Relaxed structures from a DFT study of an O vacancy near the interface of amorphous HfO2 on amorphous InGaZn4O7

They can include metastable forms and reference structures, such as a clean host or a free molecule. Learned potentials proposed many of the starting structures, and made any amorphous part.

A periodic cell (Ga22Hf80In22O313Zn88), relaxed in HSE06:
525
Lattice="11 11 0 -11 11 0 0 0 26.5684" pbc="T T T"
O -6.629 8.599 0.135
O 4.363 8.606 0.093
O -0.056 7.079 0.54
O -0.061 18.099 0.54
O 2.947 6.452 0.633
O 2.931 17.471 0.656
In 1.475 13.49 0.834
O -1.28 20.492 0.816
In 1.634 2.466 0.894
O -4.245 8.918 0.931
O 6.764 8.968 0.853
O -1.303 9.459 0.883
Zn 0.121 10.773 1.036
Zn -3.656 7.056 1.117
Zn -3.665 18.083 1.071
Zn 0.171 21.786 1.075
Zn 5.601 12.72 1.218
O -4.842 5.491 1.344
O -4.837 16.538 1.31
Zn 2.819 8.34 1.399
Zn -8.162 8.355 1.443
Zn -5.098 12.767 1.432
O 1.321 4.436 1.457
O 1.81 9.926 1.488
O -9.133 9.96 1.535
In 7.974 10.464 1.547
O -5.818 10.947 1.524
O 5.055 10.903 1.505
O 1.284 15.451 1.453
In -3.034 10.468 1.573
Zn 4.417 6.023 1.962
O -0.109 12.562 2.025
Zn 4.426 17.06 1.966
O 0.08 1.584 2.059
Zn -0.824 7.884 2.181
Zn -7.645 11.008 2.223
Zn 3.233 11.009 2.219
Zn -0.829 18.926 2.166
O -3.158 12.395 2.283
Zn 5.484 9.108 2.45
O 2.661 12.873 2.445
Zn -5.468 9.118 2.532
O -8.257 12.835 2.545
O 5.555 13.99 2.607
O -5.546 14.215 2.594
O -2.073 4.016 2.678
Zn -4.053 4.281 2.674
O -2.072 15.098 2.671
Zn -4.05 15.371 2.69
O -2.571 18.196 2.744
Ga -1.426 2.356 2.848
O -2.548 7.165 2.78
O 4.174 7.803 2.849
Ga -1.682 13.332 2.761
O -6.804 7.802 2.891
O 8.477 11.899 2.879
Zn 1.513 5.139 3.207
Zn 1.512 16.172 3.188
O 3.499 5.416 3.615
O 6.92 9.844 3.579
O -3.933 9.909 3.58
O 3.511 16.382 3.592
O 0.152 17.528 3.648
O 0.134 6.463 3.66
Zn 1.008 12.856 3.72
In 3.806 14.196 3.695
In -7.177 14.221 3.781
Zn 1.157 1.744 3.864
O -0.74 9.131 3.924
O -0.804 20.182 3.875
In -1.926 5.633 4.134
O -6.971 10.54 4.06
O 3.923 10.611 4.051
In -1.904 16.672 4.106
Zn 8.119 8.543 4.329
O 1.815 3.539 4.431
Zn -2.769 8.609 4.407
Zn 9.518 11.018 4.37
Zn -5.176 11.183 4.441
Zn 5.735 11.185 4.415
O 1.771 14.526 4.411
O -1.021 12.867 4.499
O -0.768 1.904 4.598
O -3.894 4.848 4.578
Ga 3.621 7.041 4.607
O 2.183 8.336 4.61
O -3.863 15.857 4.616
Ga 3.595 18.05 4.63
O 2.183 19.428 4.622
Zn -0.85 10.918 4.728
Ga 0.391 19.022 4.738
Ga 0.401 7.91 4.78
O 1.258 11.298 5.107
O -5.912 13.059 5.064
O 5.024 13.097 5.059
Ga 2.705 10.014 5.211
Ga -8.272 10.124 5.238
Zn -4.563 14.348 5.509
Zn 6.418 14.351 5.509
O -2.708 18.156 5.642
O -2.694 7.138 5.662
O -5.934 7.388 5.691
O 5.077 7.4 5.669
O -0.912 15.958 5.848
Zn 1.112 4.624 5.934
O -0.906 4.917 5.876
Zn 1.09 15.688 5.876
Zn -4.465 6.138 6.038
O -2.07 10.412 6.133
O 8.825 10.484 6.076
Zn -1.397 14.059 6.095
Zn -4.464 17.131 6.062
Zn -1.303 2.998 6.183
O 2.43 17.111 6.188
O 2.416 6.08 6.272
O -4.952 10.829 6.42
O 5.968 10.874 6.405
Ga -9.68 12.224 6.453
O 0.089 18.955 6.548
O 0.092 7.912 6.586
Zn 5.358 8.985 6.748
Ga 1.188 12.345 6.658
O 7.813 13.441 6.743
Zn -5.658 8.948 6.83
Zn -6.274 12.297 6.801
Zn 4.655 12.351 6.784
O -3.18 13.417 6.755
O 0.606 2.906 6.937
O -7.677 9.493 6.926
O 3.288 9.483 6.909
O 0.5 14.005 6.915
O -5.599 15.527 6.889
O 5.404 15.529 6.883
Ga -3.282 11.501 6.968
Ga 7.64 11.546 6.955
Zn -0.846 20.611 7.217
In -1.509 6.534 7.325
In -1.51 17.582 7.299
Zn -0.797 9.553 7.383
O 2.85 12.119 7.415
Zn 3.74 5.301 7.5
O -8.072 12.136 7.461
Zn 3.759 16.355 7.452
Zn 2.054 18.721 7.507
O 0.224 0.238 7.612
Zn 2.001 7.655 7.565
O 0.124 11.3 7.731
O -3.331 5.531 8.014
O -3.328 16.538 7.997
O -4.693 8.341 8.431
O 6.341 8.355 8.352
In -4.378 14.679 8.432
In 6.602 14.698 8.442
Ga -8.3 10.473 8.508
Ga 2.668 10.462 8.491
O -5.692 13.041 8.525
O 5.242 13.069 8.513
Zn 0.699 3.864 8.694
O -0.272 5.557 8.725
Zn 0.657 14.911 8.708
O -0.307 16.598 8.729
O -1.635 19.441 8.658
O -1.602 8.385 8.761
O -3.267 11.262 8.775
O 7.676 11.292 8.754
O 3.53 17.889 8.758
O 2.656 4.167 8.909
O 3.507 6.91 8.86
O 1.461 9.096 8.855
O 2.619 15.173 8.907
O 1.536 20.069 8.891
Zn -7.659 13.352 9.187
Zn 3.322 13.383 9.224
Ga 0.271 0.928 9.333
Zn 4.642 8.371 9.468
Ga 0.271 11.936 9.458
In -4.23 6.511 9.609
O 4.202 10.268 9.611
Zn -5.232 11.537 9.637
Zn 5.735 11.577 9.626
In -4.232 17.479 9.603
Zn -6.416 8.324 9.669
O -6.78 10.261 9.659
O -0.309 2.582 9.764
In -3.281 9.356 9.833
In 7.686 9.377 9.776
O -8.954 11.792 9.834
O 2.07 11.793 9.849
O -0.284 13.612 9.812
O -5.618 15.927 10.033
O 5.381 15.952 10.059
In -0.12 19.943 10.152
In -0.069 8.942 10.3
O 10.129 10.894 10.304
O -0.85 10.898 10.41
Zn -2.715 12.379 10.436
Zn 8.271 12.366 10.43
O 7.37 14.136 10.415
O -3.598 14.152 10.417
In 3.327 16.568 10.415
In 3.329 5.524 10.454
Ga -0.687 5.918 10.45
Ga -0.709 16.94 10.461
O 6.077 8.002 10.848
O -2.531 6.125 10.868
O -4.766 8.052 10.937
O -2.55 17.134 10.883
O -6.917 13.126 11.036
O 0.548 7.129 11.062
O -4.048 11.021 11.117
O 6.898 11.007 11.089
O 4.076 13.13 11.059
O 0.47 18.198 11.063
Zn -5.414 14.372 11.353
Zn 5.575 14.39 11.37
O -2.071 19.895 11.439
O -2.005 8.884 11.503
In -7.662 11.037 11.546
In 3.347 11.001 11.547
Zn -2.547 4.283 11.622
O -7.268 7.336 11.587
Zn -2.542 15.292 11.643
Zn -0.205 2.616 11.716
O -0.549 4.551 11.699
O -0.52 15.586 11.715
Zn -0.225 13.646 11.768
O 1.62 9.829 11.954
O -9.4 9.939 11.999
O 2.321 4.635 12.083
O 3.725 6.929 12.073
O 2.432 15.73 12.141
Zn 2.011 19.071 12.085
Zn 2.063 7.97 12.165
Zn 9.508 10.623 12.19
Zn -1.558 10.645 12.252
O -1.895 12.632 12.309
O 9.109 12.596 12.274
Zn -8.239 13.709 12.406
Zn 2.758 13.722 12.396
Zn -2.723 7.402 12.513
Zn -2.672 18.421 12.532
Ga -5.83 8.03 12.581
Ga 5.188 7.961 12.554
O 4.728 9.741 12.586
O -6.25 9.834 12.636
Zn 6.39 10.789 12.937
O 1.025 1.902 12.985
Zn -4.583 10.833 12.96
O 1.046 12.871 12.964
Zn 0.576 5.452 13.06
Zn 0.598 16.497 13.076
O -5.836 15.039 13.168
O 5.16 15.006 13.203
O -4.483 7.027 13.413
O 6.564 7.058 13.414
O -2.801 4.102 13.548
O 3.758 11.937 13.464
O -7.287 12.019 13.463
Zn 3.501 5.144 13.627
O -2.793 15.134 13.565
Zn -9.944 10.912 13.711
Zn 1.062 10.867 13.694
O 1.461 18.175 13.714
O 1.387 7.136 13.773
O 6.563 12.614 13.8
O -4.435 12.654 13.805
Ga 8.29 13.271 13.835
Zn 3.501 15.987 13.798
O -1.48 6.678 13.883
O -0.791 9.993 13.898
Ga -2.709 13.306 13.874
O -1.426 17.692 13.876
O -0.798 20.989 13.867
Zn -4.483 5.097 13.958
Zn -4.491 16.118 13.964
Zn -0.27 8.125 14.321
O -3.821 9.592 14.285
O 7.166 9.605 14.301
Zn -0.221 19.149 14.302
O 2.966 3.259 14.426
O 2.945 14.155 14.421
O -0.061 4.301 14.647
O -6.499 8.158 14.637
Zn -6.929 10.313 14.587
Zn 4.091 10.257 14.609
O -0.052 15.303 14.633
O 4.52 8.216 14.742
Hf 4.826 13.213 14.697
Hf -6.182 13.277 14.677
O 2.196 9.741 14.905
O -8.793 9.761 14.926
Hf 1.148 2.728 14.984
Hf 1.104 13.686 14.99
O 9.294 12.533 15.182
O -1.674 12.564 15.197
Hf -1.724 5.274 15.342
Hf -1.711 16.289 15.344
O 3.109 5.785 15.449
Hf 2.57 7.733 15.418
Hf -2.255 10.332 15.386
Hf 8.752 10.338 15.375
Hf 2.58 18.731 15.401
Hf -4.489 7.849 15.506
Hf 6.513 7.869 15.527
O 3.055 16.758 15.506
O -3.74 5.9 15.608
O 0.963 11.85 15.589
O -10.023 11.891 15.6
O -3.727 16.922 15.609
O -6.227 11.716 16.006
O 4.787 11.685 16.036
O -5.888 14.8 16.045
O -2.537 8.354 16.118
O 5.063 14.769 16.056
O 0.641 18.928 16.122
O -2.524 19.367 16.126
O -2.815 3.776 16.232
O 0.632 7.964 16.152
O -2.8 14.794 16.239
O -3.463 11.481 16.542
O -0.767 10.005 16.647
O 7.558 11.45 16.587
O -0.725 21.005 16.605
O 1.824 3.336 16.824
O 1.802 14.304 16.809
Hf -9.679 10.294 16.863
Hf 1.297 10.272 16.867
O -5.614 6.577 17.008
O 5.384 6.569 17.023
O -5.161 9.116 16.962
O 5.878 9.101 17.029
Hf 3.385 4.648 17.119
O -1.191 6.03 17.132
O -1.184 17.041 17.136
O -8.098 8.75 17.185
O 2.89 8.762 17.198
Hf -2.274 13.094 17.224
Hf 8.734 13.084 17.212
Hf 3.357 15.615 17.181
Hf -4.418 4.71 17.366
Hf -4.409 15.733 17.372
Hf -0.91 8.033 17.471
Hf -0.892 19.05 17.457
Hf -5.16 11.077 17.65
Hf 5.853 11.063 17.688
O -0.765 3.509 18.061
O -9.06 11.716 18.078
O 1.919 11.696 18.079
O -0.763 14.519 18.063
Hf -6.523 7.925 18.177
Hf 4.469 7.926 18.185
O -0.872 1.031 18.31
O 2.971 6.223 18.335
O -0.867 12.041 18.3
O 7.234 13.835 18.323
O -3.771 13.866 18.323
O 2.987 17.226 18.362
Hf 0.898 2.311 18.518
Hf 0.886 13.3 18.514
O -6.124 15.266 18.5
O 4.882 15.251 18.517
O 0.324 9.379 18.647
O 0.351 20.384 18.628
O -3.336 5.787 18.739
O -3.325 16.835 18.756
O -2.262 8.653 18.923
O -2.229 19.661 18.94
O -6.264 9.876 18.956
O 4.716 9.876 18.977
O -3.526 11.277 19.002
O 7.463 11.252 19.055
O 2.3 3.79 19.227
Hf -1.467 5.089 19.192
O -5.923 12.483 19.202
O 5.084 12.479 19.233
O 2.316 14.799 19.195
Hf -1.451 16.107 19.191
O 0.282 6.841 19.336
O 0.292 17.849 19.337
Hf -1.663 10.601 19.561
Hf 9.341 10.609 19.581
O -5.38 7.423 19.84
O 5.613 7.416 19.838
Hf 1.829 5.665 20.087
Hf -6.83 14.222 20.081
Hf 4.173 14.218 20.105
Hf 1.833 16.675 20.095
Hf -3.355 7.683 20.304
Hf 7.647 7.666 20.281
Hf -3.817 12.977 20.304
Hf 7.185 12.969 20.317
O -2.368 3.605 20.391
Hf 1.046 8.753 20.378
O -2.371 14.628 20.37
Hf 1.053 19.768 20.373
O 0.615 1.981 20.521
Hf -6.659 10.962 20.545
O 0.605 12.994 20.515
O -8.62 10.309 20.563
O 2.379 10.291 20.581
Hf 4.338 10.955 20.572
O -0.08 4.654 20.731
O 2.723 7.55 20.652
O -0.072 15.665 20.73
O 2.723 18.562 20.661
O -2.043 12.113 20.835
O -2.046 6.379 20.93
O 8.955 12.108 20.878
O -2.03 17.393 20.937
O -0.15 10.326 21.046
O -5.122 14.4 21.105
O 5.89 14.405 21.111
O -0.144 21.33 21.052
O 3.543 4.966 21.203
O -7.68 12.657 21.175
O 3.306 12.651 21.179
O 3.546 15.974 21.198
O -2.669 9.503 21.286
O 8.323 9.517 21.31
O -4.86 11.506 21.424
O 6.133 11.514 21.463
Hf -0.991 2.719 21.573
Hf -1.021 13.728 21.564
Hf -6.329 7.379 21.677
Hf 4.675 7.365 21.676
Hf 1.543 11.703 21.824
O -6.305 9.436 21.888
O 4.707 9.426 21.903
Hf -9.425 11.709 21.85
O -0.073 7.959 22.055
O -0.064 18.982 22.063
O -4.309 7.976 22.164
O 6.699 7.96 22.15
O 1.375 5.906 22.313
O 1.378 16.927 22.317
Hf -0.806 5.87 22.462
Hf -0.794 16.883 22.467
O 5.729 5.871 22.649
O -5.28 5.881 22.657
Hf -4.423 10.03 22.711
Hf 6.606 10.008 22.703
O -3.163 13.524 22.665
O 7.812 13.509 22.722
Hf -1.129 9.843 22.85
O -0.19 12.141 22.938
Hf -1.134 20.862 22.851
O -0.173 1.13 22.964
O 1.685 3.212 22.977
O -9.371 9.72 22.993
O 1.561 9.7 23.003
O 1.71 14.235 22.959
Hf -4.483 15.051 22.966
Hf 6.513 15.063 22.972
Hf 2.908 4.636 23.138
Hf 2.916 15.671 23.141
O -0.742 3.923 23.195
O -0.724 14.928 23.191
O -2.757 5.473 23.439
O 3.545 7.268 23.361
Hf 1.512 7.681 23.449
O -2.744 16.472 23.436
O 3.542 18.263 23.364
Hf 1.517 18.712 23.448
O -2.734 10.872 23.551
O 8.257 10.858 23.632
O -6.406 14.469 23.626
O 4.589 14.469 23.595
O -2.188 8.256 23.791
O -8.613 11.971 23.777
O 2.334 11.956 23.757
O -2.181 19.259 23.78
Hf -3.913 7.073 24.1
Hf -3.902 18.063 24.09
O -5.287 11.593 24.229
O 5.718 11.606 24.296
Hf 0.502 2.448 24.533
O -0.066 6.71 24.456
O -4.959 8.888 24.499
O 6.06 8.897 24.493
Hf 0.489 13.466 24.483
O -0.05 17.712 24.462
Hf -3.265 12.485 24.648
Hf 7.721 12.525 24.656
O -0.213 20.644 24.714
O 2.431 5.657 24.846
O -0.257 9.662 24.754
Hf -6.935 12.858 24.844
Hf 3.989 12.869 24.783
Zn -1.897 4.144 24.892
Zn -1.9 15.136 24.889
O 2.444 16.657 24.869
Hf -9.162 10.425 24.987
Hf 1.795 10.409 24.987
O -3.855 14.554 24.959
O 7.131 14.572 24.986
O -1.493 2.086 25.142
O -1.49 13.092 25.112
O -5.423 6.134 25.266
O 5.585 6.115 25.256
O 2.119 8.395 25.265
O 2.134 19.407 25.269
Hf 3.882 7.133 25.453
Hf -7.127 7.153 25.473
O 2.321 13.886 25.549
O 2.384 2.895 25.592
Hf -1.165 8.07 25.642
Hf -1.152 19.085 25.631
O -0.052 4.112 25.715
O 3.628 11.018 25.733
O -0.061 15.111 25.726
O -7.341 11.01 25.766
O -2.822 6.969 25.91
O -2.811 17.978 25.893
O 0.821 0.863 26.043
Hf 5.511 10.174 26.047
O 0.789 11.862 26.04
Hf -5.456 10.155 26.078
Zn 5.855 15.424 26.249
O -3.725 11.348 26.305
O 4.902 13.72 26.326
Zn -5.117 15.384 26.262
Hf 1.079 5.599 26.404
O -5.919 13.585 26.388
Hf 1.067 16.619 26.396
O 7.141 11.601 26.508
